Relaxed structures from a DFT study of interstitial H near the interface of amorphous Al2O3 on amorphous InGaZn4O7

They can include metastable forms and reference structures, such as a clean host or a free molecule. Learned potentials proposed many of the starting structures, and made any amorphous part.

A periodic cell (Al104Ga22HIn22O310Zn88, charge +1), relaxed in HSE06:
547
Lattice="11 11 0 -11 11 0 0 0 25.5228" pbc="T T T"
Zn 3.543 4.369 0.015
Al -7.382 12.345 0.009
Al 3.624 12.346 0.031
Zn 3.564 15.39 0.044
Zn 0.561 1.351 0.172
O -2.437 7.753 0.161
Zn 0.564 12.348 0.186
O -5.502 14.869 0.159
O 5.516 14.895 0.169
O -2.434 18.761 0.165
Al -0.303 4.575 0.309
Al -0.31 15.59 0.331
Zn 2.227 7 0.395
Zn -0.484 7.895 0.408
Zn -5.907 8.627 0.369
Zn 5.097 8.639 0.368
Zn 2.238 17.976 0.364
Zn -0.479 18.907 0.423
Ga -4.356 11.493 0.497
Ga 6.649 11.498 0.497
O -3.988 9.726 0.562
O 7.005 9.728 0.562
In -3.425 5.819 0.67
In -3.414 16.832 0.666
O -7.796 8.845 0.764
O 3.209 8.85 0.774
O 3.001 5.6 1.397
O -4.983 7.197 1.419
O 6.017 7.203 1.411
Zn -2.381 13.294 1.409
Zn 8.62 13.301 1.408
O 2.998 16.615 1.425
O -7.061 12.869 1.668
O 3.963 12.862 1.688
O -0.56 1.557 1.81
O -0.564 12.558 1.823
O -3.228 3.982 2.062
O -0.115 4.464 2.091
O 0.888 7.594 2.083
In -3.245 8.451 2.101
In 7.752 8.454 2.103
O -4.136 12.361 2.099
O 6.875 12.362 2.101
O -3.228 14.979 2.051
O -0.13 15.482 2.114
O 0.876 18.603 2.092
In -5.28 14.196 2.251
In 5.722 14.195 2.266
Zn 4.465 6.516 2.359
Zn 4.466 17.521 2.379
O -2.329 6.587 2.543
O -2.345 17.585 2.543
Zn 1.372 5.681 2.559
Zn -8.623 8.902 2.604
Zn 2.377 8.909 2.616
Zn 1.366 16.701 2.572
Zn -0.286 10.9 2.788
Zn 10.713 10.898 2.777
O -1.456 9.355 2.941
O -1.457 20.356 2.942
O -9.318 10.687 3.031
O 1.683 10.691 3.041
Ga -7.939 11.966 3.035
Ga 3.063 11.968 3.046
Zn 0.339 2.792 3.147
Zn 0.337 13.798 3.155
O -6.122 15.876 3.295
O 4.873 15.873 3.31
Zn -0.5 7.69 3.522
Zn -0.498 18.698 3.537
In -2.061 4.826 3.637
O -7.198 7.916 3.618
O 3.807 7.91 3.606
O -4.036 9.579 3.626
O 6.966 9.584 3.629
In -2.058 15.823 3.631
O 2.183 2.446 3.791
O -6.598 11.02 3.837
O 4.405 11.017 3.841
O 2.184 13.452 3.792
Zn -4.69 11.643 3.853
Zn 6.315 11.643 3.854
O 1.97 5.459 4.433
Zn -5.699 8.934 4.44
Zn 5.298 8.937 4.433
O -5.459 13.545 4.354
O 5.555 13.54 4.361
O 1.96 16.467 4.447
In 3.454 3.853 4.621
Ga -2.358 10.002 4.588
Ga 8.648 10.004 4.59
In 3.437 14.864 4.637
O -0.784 3.404 4.674
O -0.785 14.403 4.684
Zn -5.24 5.712 4.836
O 0.936 8.386 4.848
O -0.727 11.155 4.781
O 10.279 11.162 4.772
Zn -5.232 16.714 4.821
O 0.932 19.388 4.863
O -1.03 6.31 5.013
O -1.038 17.312 5.015
Zn 2.619 7.311 5.062
Zn -9.962 10.338 5.143
Zn 2.616 18.317 5.078
Zn 1.033 10.336 5.161
O -3.414 5.018 5.282
O -3.414 16.009 5.276
O -3.329 11.417 5.353
O 7.679 11.418 5.357
O -4.653 7.365 5.558
O 6.356 7.364 5.551
In 0.395 4.833 5.721
Zn -6.743 11.463 5.726
Zn 4.26 11.469 5.728
In 0.386 15.835 5.738
O -2.076 8.624 5.778
O -2.07 19.629 5.783
Ga -2.877 6.86 5.907
Zn -1.584 12.526 5.947
Zn 9.416 12.529 5.94
Ga -2.868 17.858 5.899
O -6.355 15.641 6.073
O 4.641 15.636 6.087
O -5.906 9.739 6.196
O 5.094 9.74 6.19
O -8.598 11.217 6.207
O 2.405 11.224 6.207
In -4.551 14.215 6.18
In 6.446 14.219 6.185
In -0.248 7.949 6.572
In -0.247 18.949 6.59
O 1.803 3.58 6.67
O 1.798 14.582 6.679
O 3.253 7.73 6.833
Zn -4.366 10.802 6.915
Zn 6.633 10.805 6.91
O 3.244 18.728 6.853
Zn 1.51 1.658 7.024
O -5.631 12.456 7.019
O 5.373 12.458 7.022
Zn 1.51 12.658 7.038
O 8.189 13.457 7.148
Zn -5.685 8.127 7.229
Zn 5.327 8.13 7.221
O -2.814 13.45 7.151
O 0.561 6.166 7.402
Zn 2.766 9.587 7.448
O 0.558 17.166 7.418
O 0.744 9.453 7.51
Zn -8.242 9.586 7.461
O 0.745 20.446 7.533
O -0.301 1.468 7.604
O -0.303 12.46 7.612
O -2.276 6.897 7.73
O -2.275 17.897 7.726
Zn 4.692 5.128 7.95
Zn 4.681 16.12 7.974
Zn 2.322 6.795 8.211
O -4.747 15.043 8.189
O 6.254 15.047 8.193
Zn 2.32 17.796 8.247
Zn -1.304 2.86 8.549
Ga 1.968 3.835 8.518
O -5.406 6.761 8.541
O 5.602 6.761 8.536
O -4.22 9.66 8.462
O 6.766 9.655 8.453
Ga 1.967 14.835 8.532
Zn -6.764 12.185 8.578
Zn 4.236 12.192 8.579
Zn -1.297 13.856 8.559
Zn 0.041 10.82 8.663
Zn 0.041 21.831 8.656
Zn -3.698 5.634 8.842
Zn -4.006 13.37 8.809
Zn 6.996 13.374 8.807
Zn -3.686 16.628 8.824
Zn -0.773 5.729 8.916
O -7.166 10.307 8.93
O 3.836 10.308 8.921
O -8.439 13.131 8.912
O 2.556 13.122 8.907
Zn -0.749 16.724 8.958
O 3.118 5.127 9.098
In -2.66 8.512 9.141
In 8.328 8.511 9.118
O 3.113 16.122 9.12
O 0.393 4.027 9.407
O -2.215 4.47 9.359
O 0.395 15.014 9.429
O -2.21 15.47 9.353
O -1.486 10.121 9.727
O 9.501 10.119 9.7
O 2.353 7.757 9.829
O -5.321 12.413 9.942
O 5.687 12.412 9.936
O 2.382 18.733 9.877
Zn -5.289 10.245 10.098
Zn 5.704 10.25 10.088
O -2.44 13.044 10.093
O 8.564 13.046 10.091
O -0.579 7.13 10.242
O -9.832 10.972 10.271
O 1.172 10.964 10.281
O -0.531 18.121 10.278
O -3.467 7.099 10.419
Zn -5.477 7.289 10.4
Zn 5.545 7.288 10.395
O -3.454 18.099 10.413
In -8.151 9.621 10.698
In 2.851 9.621 10.685
Ga -2.431 11.372 10.834
Ga 8.558 11.365 10.813
Ga 1.061 7.293 11.001
In -8.857 12.696 10.987
In 2.148 12.697 10.989
Ga -2.574 3.685 11.118
Zn 3.513 5.109 11.14
Ga -2.576 14.686 11.115
Ga 1.105 18.262 11.076
O 4.759 8.846 11.233
O -6.237 8.856 11.249
Zn 3.474 16.107 11.23
Zn 0.384 4.396 11.357
Zn -0.205 9.985 11.439
O -3.822 10.394 11.389
O 7.167 10.395 11.381
Ga -5.597 13.47 11.406
Ga 5.409 13.472 11.4
O -4.396 14.893 11.371
O 6.612 14.891 11.375
Zn 0.404 15.407 11.393
Zn -0.222 20.952 11.395
O -7.293 14.201 11.534
O 3.709 14.184 11.512
Zn -2.028 6.953 11.734
Zn -2.005 17.962 11.724
O -7.532 11.328 11.84
O 3.485 11.317 11.823
O -1.399 4.946 11.866
O -6.054 6.148 11.949
O 4.937 6.15 11.946
O -1.403 15.94 11.857
O 1.71 5.79 11.987
O 1.194 8.785 12.057
O 1.714 16.77 12.067
O 1.202 19.814 12.052
O 0.716 2.665 12.155
O -1.22 11.425 12.202
O 9.776 11.404 12.173
O 0.724 13.66 12.16
O -1.586 8.629 12.68
O -1.584 19.645 12.666
Zn -4.536 5.303 12.788
Zn -4.528 16.307 12.776
O -2.519 2.653 12.915
O -2.542 13.649 12.908
Zn -6.271 7.858 12.979
Zn 4.757 7.878 12.969
Zn -3.242 9.59 13.039
Zn 7.767 9.6 13.033
Ga -0.812 1.941 13.105
O -5.379 12.636 13.146
O 5.636 12.634 13.142
Ga -0.814 12.985 13.134
Al 4.118 11.546 13.42
Al -6.902 11.564 13.439
O -2.999 6.237 13.633
O -3.011 17.237 13.627
Zn 0.015 8.549 13.729
Zn 0.037 19.589 13.707
Zn -1.36 5.258 13.829
Al 2.021 6.101 13.808
Zn -1.331 16.302 13.808
O 3.039 7.535 13.907
O 3.014 18.551 13.895
Al 2.023 17.081 14.039
O -4.671 8.335 14.109
O 6.343 8.351 14.097
Ga -3.897 13.421 14.117
Ga 7.122 13.419 14.127
Zn 1.568 13.709 14.149
Zn -6.72 14.305 14.064
Zn 4.314 14.26 14.079
Zn 1.526 2.72 14.163
O 2.737 15.44 14.243
O 2.678 4.507 14.262
O 0.347 6.649 14.325
O 4.224 9.999 14.344
O -7.828 12.727 14.28
O 3.185 12.672 14.284
O -4.852 15.068 14.344
O 6.194 15.067 14.346
O 0.241 17.681 14.261
O 0.182 1.261 14.433
O -0.417 3.765 14.423
O -6.784 10.021 14.36
O 0.194 12.271 14.436
O -0.452 14.758 14.404
O -3.788 10.643 14.622
O 7.227 10.646 14.625
O 1.234 9.639 14.837
Al 2.85 8.947 14.941
O 1.244 20.653 14.857
Al -3.446 7.329 14.981
Al -8.143 8.937 14.961
Al -3.447 18.329 14.973
Al -5.215 9.77 15.255
Al 5.794 9.782 15.255
Al -10.624 11.025 15.584
Al 0.371 11.017 15.563
O -2 7.875 15.84
O -3.214 12.895 15.775
O 7.807 12.892 15.785
O -2.005 18.848 15.87
O -1.28 10.446 15.972
O 9.728 10.436 15.986
Al -2.874 11.187 15.99
Al 8.135 11.184 16.001
O 4.358 16.691 16.021
O 1.855 17.015 16.01
Al -0.244 3.793 16.141
Al 2.914 4.482 16.133
O 4.324 5.662 16.079
Al 0.294 6.681 16.143
Al -0.224 14.787 16.118
Al -5.094 15.788 16.052
Al 5.901 15.778 16.06
Al 0.23 17.708 16.08
O -4.178 6.378 16.246
O 4.594 14.246 16.16
O -6.434 14.266 16.211
Al 2.981 15.432 16.155
O -4.245 17.396 16.206
O 1.496 3.3 16.319
O 1.9 6.011 16.315
O 1.503 14.263 16.269
O -0.89 5.447 16.601
O -7.823 8.42 16.602
O 3.152 8.446 16.603
O -5.672 11.174 16.568
O 5.331 11.172 16.558
O -0.871 16.435 16.609
O -4.671 8.902 16.705
O 6.307 8.894 16.701
O -3.596 4.167 16.975
Al -1.276 8.974 16.962
O -3.587 15.181 16.964
Al -1.274 19.967 16.977
O 0.328 8.204 17.084
O 0.927 11.54 17.063
O -10.075 11.59 17.07
Al -6.155 12.779 17.128
Al 4.845 12.788 17.114
O 0.329 19.195 17.073
O -1.152 13.897 17.249
O -1.144 2.887 17.27
Al 3.472 6.671 17.299
Al 3.498 17.491 17.404
Al -2.465 5.396 17.539
Al 1.629 13.004 17.536
Al -3.025 13.555 17.513
Al 7.959 13.553 17.532
Al 1.628 2.035 17.59
Al -2.418 16.362 17.561
O -3.267 11.007 17.731
O 7.729 10.982 17.735
Al 6.401 7.443 17.782
Al -4.594 7.464 17.799
Al 1.92 19.651 17.842
Al 1.887 8.684 17.889
O 3.077 15.722 17.941
Al -4.919 10.243 17.979
Al 6.067 10.237 17.979
O 3.296 12.546 17.95
O -7.701 12.552 17.98
H 4.042 4.22 18.084
O 3.136 4.536 18.09
O 6.17 13.345 18.207
O -4.825 13.37 18.209
O 4.985 6.535 18.409
O -5.992 6.574 18.444
O -3.229 6.616 18.58
O 2.454 7.22 18.642
O -3.234 17.586 18.553
O 2.405 18.189 18.627
O -1.513 9.438 18.665
O -1.505 20.438 18.677
O -8.784 10.04 18.838
O 2.23 10.07 18.859
O 1.092 13.939 18.929
O 1.09 2.931 19.012
Al -0.828 3.079 19.119
O -1.848 4.587 19.094
O -5.014 8.828 19.085
O 5.964 8.803 19.073
O -2.214 12.903 19.081
O 8.774 12.894 19.085
Al -0.797 14.073 19.11
O -1.831 15.577 19.113
Al -2.055 11.141 19.234
Al 8.933 11.135 19.237
O -5.893 11.147 19.333
O 5.097 11.132 19.334
Al -7.658 11.328 19.259
Al 3.342 11.372 19.273
Al 2.512 15.184 19.494
Al 5.737 14.093 19.723
Al 2.482 4.107 19.781
Al -5.178 14.074 19.763
O -4.556 4.688 20.045
O 1.102 5.342 20.051
Al -2.832 5.639 20.15
Al -5.817 5.922 20.074
Al 5.185 5.944 20.068
O 0.74 8.437 20.107
Al -0.992 8.509 20.055
O 3.941 14.094 20.112
O -4.549 15.701 20.059
O 1.134 16.29 20.074
Al -0.99 19.513 20.071
O -6.98 14.065 20.178
Al -2.822 16.637 20.155
O 0.735 19.417 20.153
Al 2.017 6.98 20.331
O -0.324 11.264 20.263
O 10.68 11.272 20.265
Al 2.029 17.953 20.336
Al -9.821 10.153 20.427
Al 1.181 10.172 20.43
O -1.638 6.989 20.464
O -1.686 18.013 20.46
O 3.573 5.548 20.64
Al -5.951 8.619 20.569
Al 5.042 8.648 20.573
O -3.22 10.788 20.558
O 7.763 10.803 20.562
O 3.567 16.565 20.636
O -8.534 11.403 20.792
O 2.449 11.443 20.805
Al -4.867 11.302 20.863
Al 6.116 11.345 20.873
O -0.471 14.029 20.946
O -0.538 3.067 20.959
O -7.678 8.318 20.972
O 3.319 8.328 20.981
O 5.907 13.067 21.15
O -5.136 7.138 21.184
O 5.85 7.155 21.185
O -4.983 13.039 21.173
Al 0.451 4.45 21.403
Al 0.571 15.359 21.427
O -1.463 9.182 21.64
O -1.468 20.194 21.65
Al -0.26 1.456 21.654
O -5.685 9.958 21.659
O 5.3 9.987 21.662
Al -0.252 12.432 21.674
O 2.105 3.822 21.905
Al -6.594 13.573 21.884
Al 4.261 13.626 21.853
O -2.646 5.564 22.014
O 2.186 14.758 22.044
O -2.624 16.548 22.021
O 1.832 6.657 22.129
O 1.84 17.633 22.137
Al -1.962 7.307 22.184
Al -2.575 10.477 22.23
Al 8.42 10.493 22.229
Al -1.97 18.298 22.19
O -10.044 10.079 22.365
O 0.954 10.077 22.355
Al 3.277 5.333 22.492
O -1.762 12.126 22.524
O 9.246 12.132 22.53
Al 3.284 16.327 22.507
Al -8.635 11.312 22.574
Al 2.351 11.326 22.592
Al -8.012 8.055 22.743
Al 2.987 8.063 22.749
O -6.998 12.113 22.761
O 3.965 12.146 22.782
O -6.285 15.059 22.825
O 4.712 15.075 22.821
O 1.095 1.637 22.878
O 1.065 12.618 22.939
O -0.26 4.86 22.965
O -3.361 7.944 22.995
O 7.633 7.93 23.005
O -4.147 11.294 22.999
O 6.844 11.325 22.985
O -0.215 15.814 22.961
Al -5.012 7.205 23.075
Al 5.977 7.21 23.083
O -6.777 6.814 23.156
O 4.214 6.806 23.151
O -0.556 7.501 23.274
Al -2.045 15.585 23.34
O -0.558 18.49 23.264
Al -2.086 4.612 23.35
Al -0.37 9.309 23.372
Al -5.916 10.532 23.387
Al 5.071 10.564 23.384
O -3.446 14.376 23.403
O 7.546 14.382 23.399
Al -0.378 20.306 23.365
O -7.731 9.833 23.473
O 3.259 9.841 23.482
Al -3.1 12.651 23.544
Al 7.903 12.665 23.544
Al 0.825 6.361 23.65
Al 1.64 3.259 23.703
Al 0.824 17.355 23.651
Al 1.647 14.27 23.771
O -2.018 9.94 23.892
O 8.968 9.944 23.891
O 2.262 5.05 24.025
Al -4.954 15.217 24.017
Al 6.035 15.215 24.006
O -5.239 8.849 24.089
O 5.752 8.86 24.08
O 2.279 16.089 24.085
O -4.439 5.87 24.203
O 1.956 7.853 24.222
O -4.461 16.876 24.216
O 1.946 18.862 24.211
Al -3.293 8.887 24.545
Al 7.703 8.887 24.546
O -7.986 13.72 24.699
O 3.014 13.736 24.763
O 0.392 3.161 25.044
Al -8.878 9.566 24.986
Al 2.13 9.569 24.999
O -1.928 4.74 25.129
O 0.313 9.526 25.078
O -5.951 11.399 25.076
O 5.052 11.407 25.079
O 0.394 14.169 25.094
O -1.922 15.745 25.119
O 0.303 20.529 25.074
O -2.987 12.469 25.267
O 8.016 12.475 25.265
O 0.358 6.144 25.411
O 0.347 17.156 25.417
O -8.829 11.322 25.458
O 2.178 11.321 25.488
